Relaxed structures from a DFT study of the reaction O-HfCl3* + H2O → O-HfCl2(OH)* + HCl (co-reactant's ligand exchange; following O-H* + HfCl4 → O-HfCl3* + HCl; the grafted Hf is bonded to two O and one OH of the surface) on hydroxylated monoclinic HfO2(-111), with 2.3 terminal OH and 2.3 bridging OH per nm²

They can include metastable forms and reference structures, such as a clean host or a free molecule. Learned potentials proposed many of the starting structures, and made any amorphous part.

A slab (Cl3H13Hf37O79), relaxed in r2SCAN+rVV10 with the first 45 atoms held:
132
Lattice="11.8704 0 0 -4.9449 11.0328 0 0 0 27.5" pbc="T T F"
H 5.751 0.775 6.004
H 0.148 4.439 6
H 6.411 8.122 6.001
O 6.536 0.742 6.556
O 0.933 4.409 6.553
O 7.196 8.091 6.554
H 7.313 2.317 6.789
H 1.708 5.995 6.787
H -3.897 9.674 6.787
O 7.827 3.063 7.194
O 2.221 6.74 7.193
O -3.384 10.418 7.194
O 10.59 0.437 7.717
O 4.985 4.115 7.717
O -0.62 7.793 7.717
O 4.18 0.523 7.891
O -1.425 4.201 7.891
O 4.84 7.878 7.891
O 1.743 1.992 8.309
Hf 9.5 2.307 8.263
O 8.008 5.67 8.308
Hf 3.895 5.984 8.263
O 2.403 9.348 8.307
Hf -1.71 9.662 8.263
Hf 6.26 0.164 8.485
O 8.253 0.694 8.528
Hf 3.756 2.563 8.468
Hf 0.655 3.841 8.484
O 2.648 4.372 8.528
Hf -1.849 6.241 8.467
Hf 6.92 7.519 8.484
O -2.957 8.05 8.527
Hf 4.416 9.918 8.467
Hf 0.508 0.409 8.787
Hf 6.774 4.087 8.787
Hf 1.168 7.764 8.787
O 5.817 2.116 9.188
O 0.213 5.793 9.187
O 6.478 9.47 9.187
O -0.556 2.245 9.378
O 5.71 5.923 9.378
O 0.104 9.6 9.378
O 8.502 3.201 9.728
O 2.897 6.879 9.728
O -2.708 10.556 9.728
O 3.712 2.791 10.448
O -1.899 6.461 10.432
O 4.357 10.121 10.431
O 6.613 0.167 10.793
O 1.023 3.832 10.81
O 7.279 7.499 10.779
O 0.202 0.299 10.938
O 6.468 3.97 10.946
O 0.869 7.665 10.945
Hf 5.47 1.99 11.321
Hf -0.116 5.668 11.315
Hf 6.16 9.32 11.286
Hf -0.266 2.287 11.528
Hf 5.999 5.959 11.546
O 4.208 0.413 11.578
O -1.39 4.092 11.567
O 4.883 7.769 11.592
Hf 0.397 9.647 11.559
O 9.614 1.683 11.68
Hf 8.514 3.506 11.733
O 4.029 5.353 11.71
O -1.568 9.038 11.716
Hf -2.703 10.842 11.743
Hf 2.907 7.19 11.757
Hf 8.362 0.107 11.973
Hf 2.779 3.787 12.026
Hf -2.829 7.461 12.001
O 1.775 1.792 12.346
O 8.027 5.477 12.34
O 2.423 9.167 12.367
O 1.644 5.646 12.511
O -3.978 9.285 12.492
O 7.223 1.948 12.552
O 5.205 10.348 12.835
O 4.555 2.917 12.946
O -1.076 6.638 12.869
O -0.271 2.578 13.544
O 5.981 6.248 13.572
O 0.434 10.062 13.586
O 8.844 3.544 13.87
O 3.221 7.236 13.915
O -2.459 10.852 13.892
O 8.048 0.017 14.093
O 2.413 3.701 14.113
O -3.192 7.318 14.101
Hf 1.45 1.684 14.464
Hf 7.732 5.379 14.488
Hf 2.113 9.102 14.557
Hf 7.676 1.981 14.703
O 0.011 5.08 14.745
Hf 1.995 5.658 14.748
O 6.25 8.75 14.727
Hf -3.645 9.271 14.788
Hf 5.164 10.565 14.792
O 6.526 3.772 14.863
Hf -1.123 6.892 14.905
O 0.897 7.498 14.879
O 0.231 0.101 14.995
Hf 4.492 3.271 14.971
Hf -1.237 3.513 15.01
Hf 5.001 7.165 15.042
Hf -0.715 10.776 15.046
O 5.698 1.4 15.273
O 9.694 1.59 15.335
O -1.55 8.92 15.283
O 3.251 1.653 15.373
O 4.029 5.286 15.418
O 9.496 5.281 15.577
O 3.935 9.041 15.58
O 0.415 2.717 16.095
O 6.681 6.381 16.088
O 1.164 10.118 16.143
H 0.934 3.426 16.524
H 7.205 7.105 16.517
O -3.865 8.68 16.711
O 7.693 1.76 16.843
O 1.642 5.313 16.771
H 0.344 6.206 17.139
O -0.535 6.704 17.097
H 8.564 1.629 17.228
Hf 6.026 0.679 17.338
H -3.112 8.765 17.304
H 2.41 5.293 17.351
H -1.168 6.184 17.602
Cl 4.936 2.998 17.655
Cl -1.253 10.887 17.691
Cl 2.121 11.02 19.335

A slab (Cl3H13Hf37O79), relaxed in r2SCAN+rVV10 with the first 45 atoms held:
132
Lattice="11.8704 0 0 -4.9449 11.0328 0 0 0 27.5" pbc="T T F"
H 5.751 0.775 6.004
H 0.148 4.439 6
H 6.411 8.122 6.001
O 6.536 0.742 6.556
O 0.933 4.409 6.553
O 7.196 8.091 6.554
H 7.313 2.317 6.789
H 1.708 5.995 6.787
H -3.897 9.674 6.787
O 7.827 3.063 7.194
O 2.221 6.74 7.193
O -3.384 10.418 7.194
O 10.59 0.437 7.717
O 4.985 4.115 7.717
O -0.62 7.793 7.717
O 4.18 0.523 7.891
O -1.425 4.201 7.891
O 4.84 7.878 7.891
O 1.743 1.992 8.309
Hf 9.5 2.307 8.263
O 8.008 5.67 8.308
Hf 3.895 5.984 8.263
O 2.403 9.348 8.307
Hf -1.71 9.662 8.263
Hf 6.26 0.164 8.485
O 8.253 0.694 8.528
Hf 3.756 2.563 8.468
Hf 0.655 3.841 8.484
O 2.648 4.372 8.528
Hf -1.849 6.241 8.467
Hf 6.92 7.519 8.484
O -2.957 8.05 8.527
Hf 4.416 9.918 8.467
Hf 0.508 0.409 8.787
Hf 6.774 4.087 8.787
Hf 1.168 7.764 8.787
O 5.817 2.116 9.188
O 0.213 5.793 9.187
O 6.478 9.47 9.187
O -0.556 2.245 9.378
O 5.71 5.923 9.378
O 0.104 9.6 9.378
O 8.502 3.201 9.728
O 2.897 6.879 9.728
O -2.708 10.556 9.728
O 3.713 2.784 10.449
O -1.899 6.449 10.426
O 4.35 10.12 10.429
O 6.613 0.166 10.8
O 1.025 3.829 10.807
O 7.269 7.496 10.768
O 0.199 0.304 10.938
O 6.47 3.969 10.945
O 0.868 7.661 10.941
Hf 5.472 1.992 11.32
Hf -0.098 5.654 11.29
Hf 6.15 9.324 11.283
Hf 5.993 5.953 11.544
O 4.216 0.409 11.598
Hf -0.267 2.286 11.559
O -1.384 4.095 11.573
O 4.878 7.766 11.602
Hf 0.397 9.643 11.56
O 9.614 1.685 11.692
Hf 8.524 3.509 11.737
O 4.025 5.352 11.709
O -1.572 9.035 11.696
Hf -2.704 10.845 11.742
Hf 2.901 7.182 11.765
Hf 8.36 0.104 11.977
Hf 2.778 3.786 12.03
Hf -2.851 7.475 11.961
O 1.78 1.789 12.343
O 8.031 5.477 12.332
O 2.417 9.158 12.371
O 1.631 5.64 12.518
O -3.985 9.294 12.467
O 7.236 1.958 12.554
O -1.061 6.664 12.831
O 5.198 10.347 12.828
O 4.568 2.924 12.937
O -0.269 2.579 13.574
O 5.986 6.243 13.567
O 0.414 10 13.602
O 8.871 3.576 13.913
O 3.193 7.226 13.933
O -2.448 10.815 13.893
O -3.193 7.339 14.044
O 2.429 3.697 14.103
O 3.079 11.03 14.089
Hf 1.449 1.674 14.464
Hf 7.733 5.393 14.483
Hf 2.113 9.082 14.573
Hf 7.692 1.978 14.692
O 6.25 8.737 14.702
O -0.008 5.085 14.778
Hf 1.99 5.625 14.807
Hf -1.116 6.894 14.784
Hf -3.653 9.261 14.785
Hf 5.16 10.556 14.784
O 6.538 3.773 14.853
O 0.232 0.083 14.986
Hf 4.503 3.265 14.96
Hf 4.996 7.159 15.036
O 0.892 7.472 15
Hf -1.239 3.51 15.108
Hf -0.715 10.754 15.06
O 5.714 1.389 15.267
O 9.696 1.549 15.284
O 3.274 1.633 15.346
O -1.551 8.884 15.33
O 4.06 5.283 15.408
O -2.362 5.405 15.579
O 3.938 9.031 15.583
O 0.515 2.689 16.074
O 6.684 6.387 16.084
O 1.173 10.117 16.155
H 1.043 3.452 16.442
H 7.203 7.118 16.51
O 1.72 4.992 16.735
O 7.973 8.69 16.711
O 7.698 1.797 16.831
Hf 6.047 0.698 17.325
H 8.557 1.793 17.264
H 2.513 4.921 17.275
H -3.144 8.764 17.304
O 10.198 3.547 17.366
Cl 4.931 3.006 17.648
H -1.962 4.434 17.618
Cl -1.235 10.896 17.701
H -0.872 3.321 17.858
Cl 7.081 0.039 19.341

A slab (Cl3H13Hf37O79), relaxed in r2SCAN+rVV10 with the first 45 atoms held:
132
Lattice="11.8704 0 0 -4.9449 11.0328 0 0 0 27.5" pbc="T T F"
H 5.751 0.775 6.004
H 0.148 4.439 6
H 6.411 8.122 6.001
O 6.536 0.742 6.556
O 0.933 4.409 6.553
O 7.196 8.091 6.554
H 7.313 2.317 6.789
H 1.708 5.995 6.787
H -3.897 9.674 6.787
O 7.827 3.063 7.194
O 2.221 6.74 7.193
O -3.384 10.418 7.194
O 10.59 0.437 7.717
O 4.985 4.115 7.717
O -0.62 7.793 7.717
O 4.18 0.523 7.891
O -1.425 4.201 7.891
O 4.84 7.878 7.891
O 1.743 1.992 8.309
Hf 9.5 2.307 8.263
O 8.008 5.67 8.308
Hf 3.895 5.984 8.263
O 2.403 9.348 8.307
Hf -1.71 9.662 8.263
Hf 6.26 0.164 8.485
O 8.253 0.694 8.528
Hf 3.756 2.563 8.468
Hf 0.655 3.841 8.484
O 2.648 4.372 8.528
Hf -1.849 6.241 8.467
Hf 6.92 7.519 8.484
O -2.957 8.05 8.527
Hf 4.416 9.918 8.467
Hf 0.508 0.409 8.787
Hf 6.774 4.087 8.787
Hf 1.168 7.764 8.787
O 5.817 2.116 9.188
O 0.213 5.793 9.187
O 6.478 9.47 9.187
O -0.556 2.245 9.378
O 5.71 5.923 9.378
O 0.104 9.6 9.378
O 8.502 3.201 9.728
O 2.897 6.879 9.728
O -2.708 10.556 9.728
O 3.712 2.794 10.449
O -1.898 6.463 10.43
O 4.358 10.123 10.43
O 6.614 0.169 10.792
O 1.025 3.83 10.81
O 7.28 7.499 10.779
O 0.203 0.301 10.938
O 6.468 3.97 10.947
O 0.869 7.665 10.945
Hf 5.47 1.991 11.321
Hf -0.115 5.668 11.313
Hf 6.16 9.32 11.286
Hf -0.266 2.289 11.531
Hf 5.999 5.959 11.546
O 4.207 0.414 11.573
O -1.39 4.092 11.561
O 4.883 7.769 11.588
Hf 0.397 9.648 11.556
O 9.616 1.685 11.683
Hf 8.514 3.507 11.734
O 4.029 5.353 11.711
O -1.566 9.038 11.72
Hf -2.704 10.842 11.743
Hf 2.907 7.188 11.757
Hf 8.363 0.109 11.971
Hf 2.779 3.788 12.029
Hf -2.829 7.461 11.999
O 8.029 5.477 12.34
O 1.774 1.792 12.35
O 2.425 9.169 12.362
O 1.643 5.642 12.511
O -3.979 9.287 12.49
O 7.224 1.948 12.552
O 5.204 10.348 12.835
O 4.555 2.915 12.949
O -1.08 6.628 12.864
O -0.265 2.6 13.548
O 5.984 6.249 13.571
O 0.439 10.079 13.58
O 8.847 3.54 13.87
O 3.236 7.237 13.911
O -2.457 10.849 13.893
O 8.051 0.019 14.093
O 2.414 3.705 14.12
O -3.191 7.324 14.099
Hf 1.452 1.689 14.467
Hf 7.733 5.377 14.487
Hf 2.12 9.103 14.542
Hf 7.682 1.981 14.704
O 6.25 8.753 14.72
O 0.017 5.094 14.787
Hf 2.001 5.666 14.753
O 0.9 7.51 14.81
Hf -3.646 9.272 14.792
Hf 5.165 10.566 14.791
O 6.528 3.768 14.867
Hf -1.132 6.886 14.899
O 0.231 0.104 14.989
Hf 4.494 3.272 14.974
Hf -1.236 3.519 15.024
Hf 5.007 7.166 15.043
Hf -0.713 10.777 15.039
O 5.704 1.389 15.279
O 9.699 1.593 15.335
O -1.545 8.92 15.3
O 3.253 1.651 15.376
O 4.037 5.284 15.418
O -2.368 5.284 15.554
O 3.935 9.041 15.58
O 0.419 2.713 16.1
O 6.686 6.379 16.085
O 1.149 10.092 16.149
H 0.93 3.412 16.549
H 7.209 7.1 16.519
O -3.886 8.688 16.709
O 7.698 1.744 16.844
O 1.654 5.389 16.78
O -0.498 6.887 17.087
H 8.567 1.63 17.239
H 0.329 6.316 17.153
Hf 6.028 0.672 17.333
H -0.218 7.783 17.318
H -3.15 8.737 17.325
H 2.419 5.349 17.363
Cl 4.935 2.98 17.662
Cl -1.249 10.863 17.703
Cl 2.119 10.972 19.32
